Relaxed crystal structures

W4Al3B4 (Immm), relaxed in r2SCAN:
{"group": "Immm", "cell": {"a": 3.169, "b": 25.481, "c": 3.085}, "sites": [["W", "4g", 0, 0.4352, 0], ["W", "4h", 0, 0.3382, 0.5], ["Al", "2a", 0, 0, 0], ["Al", "4h", 0, 0.222, 0.5], ["B", "4g", 0, 0.0916, 0], ["B", "4h", 0, 0.131, 0.5]]}

WAlB (I41/amd), relaxed in r2SCAN:
{"group": "I4_1/amd", "origin": 2, "cell": {"a": 3.155, "c": 27.814}, "sites": [["W", "8e", 0, 0.25, 0.205], ["Al", "8e", 0, 0.25, 0.0999], ["B", "8e", 0, 0.25, 0.0172]]}

W3AlB3 (Cmcm), relaxed in r2SCAN:
{"group": "Cmcm", "cell": {"a": 3.171, "b": 30.862, "c": 3.105}, "sites": [["W", "4c", 0, 0.4605, 0.25], ["W", "4c", 0, 0.0968, 0.25], ["W", "4c", 0, 0.8228, 0.25], ["Al", "4c", 0, 0.7271, 0.25], ["B", "4c", 0, 0.0169, 0.25], ["B", "4c", 0, 0.3798, 0.25], ["B", "4c", 0, 0.6524, 0.25]]}

W5Al2B4 (Immm), relaxed in r2SCAN:
{"group": "Immm", "cell": {"a": 3.182, "b": 25.552, "c": 3.116}, "sites": [["W", "4g", 0, 0.4348, 0], ["W", "4h", 0, 0.3375, 0.5], ["W", "2a", 0, 0, 0], ["Al", "4h", 0, 0.2227, 0.5], ["B", "4g", 0, 0.0943, 0], ["B", "4h", 0, 0.1328, 0.5]]}

W2AlB2 (I-4m2), relaxed in r2SCAN:
{"group": "I-4m2", "cell": {"a": 3.152, "c": 22.285}, "sites": [["W", "4f", 0, 0.5, 0.8997], ["W", "4e", 0, 0, 0.289], ["Al", "4f", 0, 0.5, 0.0311], ["B", "4f", 0, 0.5, 0.1339], ["B", "4e", 0, 0, 0.1783]]}

W2AlB2 (P42/nmc), relaxed in r2SCAN:
{"group": "P4_2/nmc", "origin": 1, "cell": {"a": 3.148, "c": 22.322}, "sites": [["W", "4d", 0, 0.5, 0.8997], ["W", "4c", 0, 0, 0.2889], ["Al", "4d", 0, 0.5, 0.0313], ["B", "4d", 0, 0.5, 0.134], ["B", "4c", 0, 0, 0.1782]]}
